Relaxed structures from a DFT study of a free-standing 0.78 nm thick (001) film of MoSi2 (I4/mmm); 6 atomic layers, both faces Si-terminated and cut 1.29 Å above the next Mo layer, with 9.7 N atoms/nm² adsorbed in an ordered layer on the top face

They can include metastable forms, forms that only their symmetry keeps from distorting, and reference structures, such as a clean host or a free molecule. Many lattices were held, and may come from another functional.

A film (2 Mo, 1 N and 4 Si atoms), relaxed in PBEsol:
7
Lattice="3.2033 0 0 0 3.2033 0 0 0 21.5" pbc="T T F"
Si 1.489 1.718 7.647
Mo 3.091 0.118 8.907
Si 1.49 1.721 10.16
Si 3.093 0.121 11.444
Mo 1.492 1.725 12.743
Si 3.097 0.125 14.025
N 1.496 0.126 14.604

A film (2 Mo, 1 N and 4 Si atoms), relaxed in r2SCAN:
7
Lattice="3.2033 0 0 0 3.2033 0 0 0 21.5" pbc="T T F"
Si 1.379 1.609 7.575
Mo 2.98 0.007 8.818
Si 1.379 1.609 10.08
Si 2.98 0.007 11.37
Mo 1.379 1.609 12.656
Si 2.98 0.007 13.971
N 2.98 1.609 14.542
